Relaxed structures from a DFT study of the reaction As2(g) → As2* (adsorption of a growth species) on clean AlAs(110)

They can include metastable forms and reference structures, such as a clean host or a free molecule. Learned potentials proposed many of the starting structures, and made any amorphous part.

A slab (Al30As30H12), relaxed in r2SCAN+rVV10 with the first 24 atoms held:
72
Lattice="12.0183 0 0 0 11.331 0 0 0 25" pbc="T T F"
H 0 0.912 6
H 4.006 0.912 6
H 8.012 0.912 6
H 2.003 3.366 6.041
H 6.009 3.366 6.041
H 10.015 3.366 6.041
H 0 6.578 6
H 4.006 6.578 6
H 8.012 6.578 6
H 2.003 9.031 6.041
H 6.009 9.031 6.041
H 10.015 9.031 6.041
Al 0 0 7.29
Al 4.006 0 7.29
Al 8.012 0 7.29
As 2.003 4.249 7.29
As 6.009 4.249 7.29
As 10.015 4.249 7.29
Al 0 5.665 7.29
Al 4.006 5.665 7.29
Al 8.012 5.665 7.29
As 2.003 9.915 7.29
As 6.009 9.915 7.29
As 10.015 9.915 7.29
As 0 1.347 9.316
As 4.006 1.347 9.316
As 8.012 1.347 9.316
Al 2.003 2.762 9.268
Al 6.009 2.762 9.268
Al 10.015 2.762 9.268
As 0 7.013 9.316
As 4.006 7.013 9.316
As 8.012 7.013 9.316
Al 2.003 8.427 9.268
Al 6.009 8.427 9.268
Al 10.015 8.427 9.268
As 2.003 4.157 11.299
As 6.009 4.157 11.299
As 10.015 4.157 11.299
Al 0 5.587 11.29
Al 4.006 5.587 11.29
Al 8.012 5.587 11.29
As 2.003 9.822 11.299
As 6.009 9.822 11.299
As 10.015 9.822 11.299
Al 0 11.253 11.29
Al 4.006 11.253 11.29
Al 8.012 11.252 11.29
As 0 1.362 13.293
As 4.006 1.362 13.293
As 8.012 1.362 13.293
As 0 7.027 13.293
As 4.006 7.027 13.293
As 8.012 7.027 13.293
Al 2.003 2.785 13.377
Al 6.009 2.785 13.377
Al 10.015 2.785 13.377
Al 2.003 8.45 13.377
Al 6.009 8.45 13.377
Al 10.015 8.45 13.377
Al 0 5.179 14.846
Al 4.006 5.179 14.846
Al 8.012 5.179 14.846
Al 0 10.844 14.846
Al 4.006 10.844 14.846
Al 8.012 10.844 14.846
As 2.003 4.01 15.512
As 6.009 4.01 15.512
As 10.015 4.01 15.512
As 2.003 9.675 15.512
As 6.009 9.675 15.512
As 10.015 9.675 15.512

A slab (Al30As32H12), relaxed in r2SCAN+rVV10 with the first 24 atoms held:
74
Lattice="12.0183 0 0 0 11.331 0 0 0 25" pbc="T T F"
H 0 0.912 6
H 4.006 0.912 6
H 8.012 0.912 6
H 2.003 3.366 6.041
H 6.009 3.366 6.041
H 10.015 3.366 6.041
H 0 6.578 6
H 4.006 6.578 6
H 8.012 6.578 6
H 2.003 9.031 6.041
H 6.009 9.031 6.041
H 10.015 9.031 6.041
Al 0 0 7.29
Al 4.006 0 7.29
Al 8.012 0 7.29
As 2.003 4.249 7.29
As 6.009 4.249 7.29
As 10.015 4.249 7.29
Al 0 5.665 7.29
Al 4.006 5.665 7.29
Al 8.012 5.665 7.29
As 2.003 9.915 7.29
As 6.009 9.915 7.29
As 10.015 9.915 7.29
As 12.016 1.344 9.32
As 4.003 1.353 9.312
As 8.016 1.352 9.311
Al 1.996 2.766 9.272
Al 6.01 2.764 9.268
Al 10.019 2.767 9.27
As 0 7.012 9.319
As 4.005 7.004 9.32
As 8.014 7.008 9.326
Al 2.006 8.422 9.265
Al 6.007 8.416 9.252
Al 10.017 8.424 9.268
As 1.991 4.159 11.3
As 6.006 4.156 11.296
As 10.02 4.16 11.301
Al -0.001 5.598 11.302
Al 3.996 5.576 11.299
Al 8.013 5.58 11.306
As 1.999 9.82 11.299
As 6.013 9.841 11.262
As 10.024 9.815 11.308
Al 8.031 11.247 11.273
Al 0.005 11.26 11.303
Al 3.993 11.253 11.277
Al 5.983 8.364 13.235
As 0.02 1.375 13.306
As 3.989 1.39 13.263
As 8.017 1.379 13.256
As 0 7.022 13.321
As 3.99 6.986 13.288
As 8.011 6.996 13.336
Al 6.002 2.807 13.383
Al 10.032 2.8 13.385
Al 2.008 2.855 13.42
Al 2.016 8.433 13.366
Al 10.008 8.432 13.381
Al 3.834 10.919 14.827
Al 8.13 10.912 14.828
Al 8 5.133 14.909
Al 0.042 5.169 14.894
Al 12.007 10.858 14.853
Al 4.07 5.471 15.216
As 5.978 9.828 15.25
As 6.017 3.945 15.516
As 10.041 4.002 15.522
As 2.058 4.06 15.54
As 1.96 9.637 15.542
As 10.024 9.653 15.544
As 4.809 6.565 17.326
As 6.053 8.396 17.327

A slab (Al30As32H12), relaxed in r2SCAN+rVV10 with the first 24 atoms held:
74
Lattice="12.0183 0 0 0 11.331 0 0 0 25" pbc="T T F"
H 0 0.912 6
H 4.006 0.912 6
H 8.012 0.912 6
H 2.003 3.366 6.041
H 6.009 3.366 6.041
H 10.015 3.366 6.041
H 0 6.578 6
H 4.006 6.578 6
H 8.012 6.578 6
H 2.003 9.031 6.041
H 6.009 9.031 6.041
H 10.015 9.031 6.041
Al 0 0 7.29
Al 4.006 0 7.29
Al 8.012 0 7.29
As 2.003 4.249 7.29
As 6.009 4.249 7.29
As 10.015 4.249 7.29
Al 0 5.665 7.29
Al 4.006 5.665 7.29
Al 8.012 5.665 7.29
As 2.003 9.915 7.29
As 6.009 9.915 7.29
As 10.015 9.915 7.29
As 0.003 1.344 9.32
As 4.002 1.352 9.311
As 8.015 1.353 9.312
Al 1.999 2.767 9.27
Al 6.008 2.764 9.268
Al 10.022 2.766 9.272
As 0 7.012 9.319
As 4.004 7.008 9.326
As 8.013 7.004 9.32
Al 2.001 8.424 9.268
Al 6.012 8.416 9.251
Al 10.012 8.422 9.265
As 1.998 4.16 11.301
As 6.012 4.156 11.296
As 10.027 4.159 11.3
Al 0.001 5.598 11.302
Al 4.006 5.58 11.306
Al 8.023 5.576 11.299
As 1.994 9.815 11.308
As 6.005 9.841 11.262
As 10.019 9.82 11.299
Al 3.988 11.247 11.273
Al 8.026 11.253 11.277
Al 12.014 11.26 11.303
Al 6.035 8.363 13.235
As 4.001 1.379 13.256
As 8.029 1.389 13.263
As 11.998 1.375 13.306
As 0 7.022 13.321
As 4.007 6.995 13.336
As 8.029 6.986 13.288
Al 1.986 2.799 13.385
Al 6.016 2.807 13.383
Al 10.01 2.855 13.42
Al 2.01 8.432 13.381
Al 10.002 8.433 13.366
Al 3.888 10.912 14.827
Al 8.185 10.919 14.828
Al 4.018 5.133 14.909
Al 11.976 5.169 14.894
Al 0.011 10.857 14.853
Al 7.948 5.471 15.216
As 6.04 9.827 15.25
As 6.002 3.945 15.516
As 1.978 4.002 15.522
As 9.96 4.061 15.54
As 10.058 9.637 15.542
As 1.994 9.653 15.544
As 7.204 6.564 17.325
As 5.964 8.398 17.327

A slab (Al30As32H12), relaxed in r2SCAN+rVV10 with the first 24 atoms held:
74
Lattice="12.0183 0 0 0 11.331 0 0 0 25" pbc="T T F"
H 0 0.912 6
H 4.006 0.912 6
H 8.012 0.912 6
H 2.003 3.366 6.041
H 6.009 3.366 6.041
H 10.015 3.366 6.041
H 0 6.578 6
H 4.006 6.578 6
H 8.012 6.578 6
H 2.003 9.031 6.041
H 6.009 9.031 6.041
H 10.015 9.031 6.041
Al 0 0 7.29
Al 4.006 0 7.29
Al 8.012 0 7.29
As 2.003 4.249 7.29
As 6.009 4.249 7.29
As 10.015 4.249 7.29
Al 0 5.665 7.29
Al 4.006 5.665 7.29
Al 8.012 5.665 7.29
As 2.003 9.915 7.29
As 6.009 9.915 7.29
As 10.015 9.915 7.29
Al 2.006 8.418 9.246
As 8.017 1.341 9.321
As 12.012 1.349 9.317
As 4.014 1.357 9.315
Al 2 2.753 9.261
Al 6.022 2.763 9.274
Al 10.011 2.763 9.269
As 4.008 7.005 9.311
As 8.01 7.004 9.33
As 12.011 7.015 9.313
Al 6.007 8.429 9.273
Al 10.006 8.431 9.272
As 2.007 9.872 11.235
As 6.029 4.13 11.32
As 10.022 4.123 11.318
As 1.998 4.153 11.282
Al 4.033 5.544 11.261
Al 8.024 5.57 11.309
Al 12.007 5.568 11.272
As 6.006 9.845 11.304
As 9.999 9.836 11.309
Al 4.015 11.298 11.311
Al 7.998 11.287 11.326
Al 12.001 11.256 11.29
As 0.029 6.992 13.25
As 4.037 6.988 13.195
Al 2.05 8.371 13.17
As 3.977 1.422 13.347
As 7.97 1.397 13.349
As 8.037 7.014 13.304
Al 6.018 8.423 13.343
As 12.016 1.296 13.351
Al 1.919 2.829 13.367
Al 10.011 2.778 13.428
Al 10.046 8.415 13.35
Al 5.971 2.904 13.501
Al 8.053 10.838 14.848
Al 4.159 10.855 14.823
Al 8.026 5.201 14.924
Al 11.989 10.741 14.884
Al 12.013 5.342 15.039
Al 3.926 5.664 15.242
As 2.129 9.596 15.326
As 10.038 4.01 15.53
As 6.076 9.621 15.517
As 10.012 9.584 15.54
As 2.151 3.938 15.555
As 5.947 4.212 15.592
As 2.921 7.538 16.81
As 1.276 5.855 17.066

A slab (Al30As32H12), relaxed in r2SCAN+rVV10 with the first 24 atoms held:
74
Lattice="12.0183 0 0 0 11.331 0 0 0 25" pbc="T T F"
H 0 0.912 6
H 4.006 0.912 6
H 8.012 0.912 6
H 2.003 3.366 6.041
H 6.009 3.366 6.041
H 10.015 3.366 6.041
H 0 6.578 6
H 4.006 6.578 6
H 8.012 6.578 6
H 2.003 9.031 6.041
H 6.009 9.031 6.041
H 10.015 9.031 6.041
Al 0 0 7.29
Al 4.006 0 7.29
Al 8.012 0 7.29
As 2.003 4.249 7.29
As 6.009 4.249 7.29
As 10.015 4.249 7.29
Al 0 5.665 7.29
Al 4.006 5.665 7.29
Al 8.012 5.665 7.29
As 2.003 9.915 7.29
As 6.009 9.915 7.29
As 10.015 9.915 7.29
As 0.001 1.35 9.316
As 4.006 1.35 9.317
As 8.012 1.362 9.307
Al 2.005 2.766 9.271
Al 6.006 2.768 9.268
Al 10.018 2.765 9.267
As 0.002 7.012 9.314
As 4.004 6.996 9.332
As 8.01 7.004 9.318
Al 2.012 8.423 9.267
Al 6.006 8.419 9.264
Al 10.008 8.419 9.26
As 2.006 4.152 11.32
As 6.008 4.157 11.299
As 10.015 4.154 11.307
Al 4.017 5.591 11.336
Al 8.009 5.587 11.3
Al 12.016 5.582 11.284
As 2.005 9.827 11.294
As 6.028 9.834 11.278
As 9.991 9.828 11.275
Al 4.019 11.241 11.28
Al 12.003 11.226 11.268
Al 8.009 11.28 11.281
As 12.01 7.092 13.239
As 4.048 1.323 13.302
As 11.97 1.295 13.292
As 7.994 1.371 13.301
Al 1.988 2.61 13.277
As 8.01 7.021 13.303
As 4.044 7.054 13.297
Al 6.004 2.835 13.399
Al 10.005 2.779 13.382
Al 2.046 8.46 13.374
Al 6.02 8.476 13.355
Al 9.987 8.473 13.353
Al 11.877 5.273 14.78
Al 7.98 5.175 14.874
Al 4.023 10.808 14.861
Al 8.012 10.849 14.852
Al 12.013 10.789 14.858
As 2.021 4.243 15.1
Al 4.094 5.583 15.25
As 5.993 4.029 15.527
As 10.002 4.007 15.53
As 9.999 9.649 15.517
As 2.012 9.654 15.533
As 6.029 9.655 15.524
As 2.119 4.433 17.581
As 3.586 6.139 17.613

A slab (Al30As32H12), relaxed in r2SCAN+rVV10 with the first 24 atoms held:
74
Lattice="12.0183 0 0 0 11.331 0 0 0 25" pbc="T T F"
H 0 0.912 6
H 4.006 0.912 6
H 8.012 0.912 6
H 2.003 3.366 6.041
H 6.009 3.366 6.041
H 10.015 3.366 6.041
H 0 6.578 6
H 4.006 6.578 6
H 8.012 6.578 6
H 2.003 9.031 6.041
H 6.009 9.031 6.041
H 10.015 9.031 6.041
Al 0 0 7.29
Al 4.006 0 7.29
Al 8.012 0 7.29
As 2.003 4.249 7.29
As 6.009 4.249 7.29
As 10.015 4.249 7.29
Al 0 5.665 7.29
Al 4.006 5.665 7.29
Al 8.012 5.665 7.29
As 2.003 9.915 7.29
As 6.009 9.915 7.29
As 10.015 9.915 7.29
As -0.001 1.35 9.317
As 4.005 1.35 9.316
As 8.013 1.362 9.307
Al 2.001 2.765 9.27
Al 6.007 2.765 9.267
Al 10.018 2.769 9.268
As 0.002 6.996 9.332
As 4.004 7.012 9.315
As 8.015 7.004 9.318
Al 1.994 8.423 9.268
Al 6.017 8.419 9.26
Al 10.019 8.419 9.264
As 2 4.151 11.32
As 6.009 4.154 11.307
As 10.016 4.157 11.3
Al 4.008 5.581 11.284
Al 8.015 5.587 11.3
Al 12.008 5.591 11.335
As 2.001 9.827 11.294
As 6.033 9.828 11.276
As 9.996 9.834 11.278
Al 4.021 11.226 11.268
Al 12.005 11.242 11.28
Al 8.015 11.279 11.282
As 4.014 7.091 13.239
As 4.055 1.295 13.292
As 11.976 1.323 13.303
As 8.03 1.37 13.302
Al 2.018 2.611 13.277
As 8.014 7.021 13.303
As 11.981 7.054 13.297
Al 6.02 2.779 13.382
Al 10.021 2.835 13.4
Al 1.96 8.46 13.374
Al 6.037 8.472 13.354
Al 10.005 8.476 13.355
Al 4.148 5.274 14.782
Al 8.043 5.175 14.876
Al 4.011 10.789 14.858
Al 8.012 10.848 14.853
Al 12.001 10.808 14.862
As 1.985 4.244 15.101
Al 11.93 5.581 15.249
As 6.023 4.006 15.532
As 10.031 4.028 15.53
As 6.025 9.649 15.518
As 1.994 9.654 15.533
As 9.995 9.655 15.524
As 1.881 4.429 17.582
As 0.41 6.129 17.616

A slab (Al30As32H12), relaxed in r2SCAN+rVV10 with the first 24 atoms held:
74
Lattice="12.0183 0 0 0 11.331 0 0 0 25" pbc="T T F"
H 0 0.912 6
H 4.006 0.912 6
H 8.012 0.912 6
H 2.003 3.366 6.041
H 6.009 3.366 6.041
H 10.015 3.366 6.041
H 0 6.578 6
H 4.006 6.578 6
H 8.012 6.578 6
H 2.003 9.031 6.041
H 6.009 9.031 6.041
H 10.015 9.031 6.041
Al 0 0 7.29
Al 4.006 0 7.29
Al 8.012 0 7.29
As 2.003 4.249 7.29
As 6.009 4.249 7.29
As 10.015 4.249 7.29
Al 0 5.665 7.29
Al 4.006 5.665 7.29
Al 8.012 5.665 7.29
As 2.003 9.915 7.29
As 6.009 9.915 7.29
As 10.015 9.915 7.29
Al 6.001 2.756 9.236
As 4.004 1.335 9.311
As 8.013 1.35 9.324
As 12.015 1.339 9.326
Al 2.004 2.759 9.253
Al 10.019 2.771 9.28
As 0 7.014 9.314
As 4.005 7.005 9.345
As 8.019 7.014 9.314
Al 2.007 8.42 9.272
Al 6.009 8.418 9.273
Al 10.015 8.417 9.253
As 6.012 4.24 11.197
Al 4.008 11.168 11.237
As 2.001 4.204 11.255
As 10.026 4.199 11.317
Al 0.011 5.639 11.322
Al 8.022 5.632 11.316
As 1.992 9.782 11.32
As 6.025 9.775 11.323
As 9.995 9.77 11.295
Al 8.019 11.215 11.275
Al 11.997 11.193 11.272
Al 3.995 5.649 11.392
As 4.046 1.31 13.138
Al 2.024 2.625 13.13
Al 6.022 2.696 13.064
As 11.998 1.307 13.246
As 8.047 1.331 13.261
Al 10.033 2.762 13.337
As 0.036 7.117 13.336
As 7.961 7.003 13.39
Al 9.993 8.456 13.417
As 4.007 7.057 13.466
Al 5.975 8.539 13.509
Al 2.083 8.602 13.534
Al 11.832 5.267 14.842
Al 8.087 5.087 14.882
Al 0.072 10.875 14.906
Al 8.051 10.861 14.893
As 1.881 4.066 15.068
As 5.944 3.946 15.154
Al 3.933 5.31 15.197
Al 4.179 0.167 15.275
As 10.066 9.7 15.53
As 10.024 3.897 15.573
As 6.012 9.846 15.583
As 2.167 9.965 15.605
As 4.922 2.323 16.797
As 3.145 3.936 17.221

A slab (Al30As32H12), relaxed in r2SCAN+rVV10 with the first 24 atoms held:
74
Lattice="12.0183 0 0 0 11.331 0 0 0 25" pbc="T T F"
H 0 0.912 6
H 4.006 0.912 6
H 8.012 0.912 6
H 2.003 3.366 6.041
H 6.009 3.366 6.041
H 10.015 3.366 6.041
H 0 6.578 6
H 4.006 6.578 6
H 8.012 6.578 6
H 2.003 9.031 6.041
H 6.009 9.031 6.041
H 10.015 9.031 6.041
Al 0 0 7.29
Al 4.006 0 7.29
Al 8.012 0 7.29
As 2.003 4.249 7.29
As 6.009 4.249 7.29
As 10.015 4.249 7.29
Al 0 5.665 7.29
Al 4.006 5.665 7.29
Al 8.012 5.665 7.29
As 2.003 9.915 7.29
As 6.009 9.915 7.29
As 10.015 9.915 7.29
As 0.002 1.346 9.318
As 4.004 1.346 9.318
As 8.012 1.348 9.315
Al 2.003 2.763 9.269
Al 6.007 2.761 9.267
Al 10.017 2.761 9.267
As 0.001 7.014 9.319
As 4.006 7.014 9.319
As 8.012 7.01 9.315
Al 2.003 8.428 9.269
Al 6.012 8.425 9.265
Al 10.013 8.425 9.265
As 2.003 4.16 11.301
As 6.008 4.163 11.29
As 10.017 4.164 11.29
Al 0.001 5.59 11.297
Al 4.006 5.59 11.296
Al 8.012 5.587 11.291
As 2.004 9.818 11.307
As 6.009 9.822 11.297
As 10.016 9.823 11.297
Al 0 11.251 11.291
Al 4.007 11.251 11.291
Al 8.012 11.253 11.289
As 4.014 1.37 13.29
As 8.012 1.374 13.285
As 12.011 1.37 13.29
As 4.012 7.02 13.313
As 8.013 6.989 13.285
As 12.012 7.019 13.313
Al 2.004 2.783 13.373
Al 6.018 2.808 13.368
Al 10.007 2.809 13.368
Al 2.003 8.437 13.381
Al 6.033 8.429 13.357
Al 9.992 8.43 13.356
Al 0.016 10.851 14.836
Al 3.99 10.85 14.835
Al 8.011 10.86 14.833
Al 0 5.161 14.865
Al 4.006 5.162 14.864
Al 8.013 5.395 15.146
As 2.004 3.992 15.517
As 6.008 3.996 15.521
As 10.019 3.994 15.521
As 2.003 9.671 15.518
As 6.009 9.688 15.489
As 10.014 9.688 15.487
As 6.937 6.828 17.223
As 9.088 6.833 17.219

A slab (Al30As32H12), relaxed in r2SCAN+rVV10 with the first 24 atoms held:
74
Lattice="12.0183 0 0 0 11.331 0 0 0 25" pbc="T T F"
H 0 0.912 6
H 4.006 0.912 6
H 8.012 0.912 6
H 2.003 3.366 6.041
H 6.009 3.366 6.041
H 10.015 3.366 6.041
H 0 6.578 6
H 4.006 6.578 6
H 8.012 6.578 6
H 2.003 9.031 6.041
H 6.009 9.031 6.041
H 10.015 9.031 6.041
Al 0 0 7.29
Al 4.006 0 7.29
Al 8.012 0 7.29
As 2.003 4.249 7.29
As 6.009 4.249 7.29
As 10.015 4.249 7.29
Al 0 5.665 7.29
Al 4.006 5.665 7.29
Al 8.012 5.665 7.29
As 2.003 9.915 7.29
As 6.009 9.915 7.29
As 10.015 9.915 7.29
As -0.001 1.35 9.317
As 8.012 1.35 9.317
As 4.007 1.362 9.307
Al 2.001 2.765 9.267
Al 6.013 2.768 9.268
Al 10.013 2.765 9.27
As 4.009 7.004 9.318
As 8.014 6.996 9.333
As 12.016 7.013 9.314
Al 2.01 8.419 9.26
Al 6.013 8.419 9.264
Al 10.006 8.423 9.267
As 2.003 4.154 11.306
As 6.01 4.157 11.299
As 10.012 4.152 11.319
Al 0.002 5.582 11.283
Al 4.01 5.587 11.299
Al 8.001 5.591 11.337
As 2.027 9.827 11.275
As 5.991 9.834 11.278
As 10.013 9.826 11.294
Al 0.014 11.226 11.268
Al 8 11.242 11.282
Al 4.009 11.279 11.281
As 0.008 7.09 13.239
As 0.047 1.296 13.291
As 7.971 1.326 13.303
As 4.024 1.37 13.301
Al 10.031 2.616 13.279
As 4.008 7.021 13.303
As 7.974 7.053 13.301
Al 2.013 2.778 13.381
Al 6.013 2.835 13.398
Al 2.031 8.472 13.353
Al 5.999 8.475 13.355
Al 9.972 8.459 13.376
Al 0.147 5.273 14.782
Al 4.039 5.172 14.872
Al 0.005 10.79 14.857
Al 4.007 10.849 14.852
Al 7.996 10.81 14.861
As 10.001 4.245 15.105
Al 7.924 5.578 15.254
As 2.019 4.005 15.53
As 6.024 4.025 15.525
As 2.019 9.649 15.516
As 5.99 9.656 15.523
As 10.006 9.654 15.533
As 9.869 4.382 17.586
As 8.414 6.097 17.63
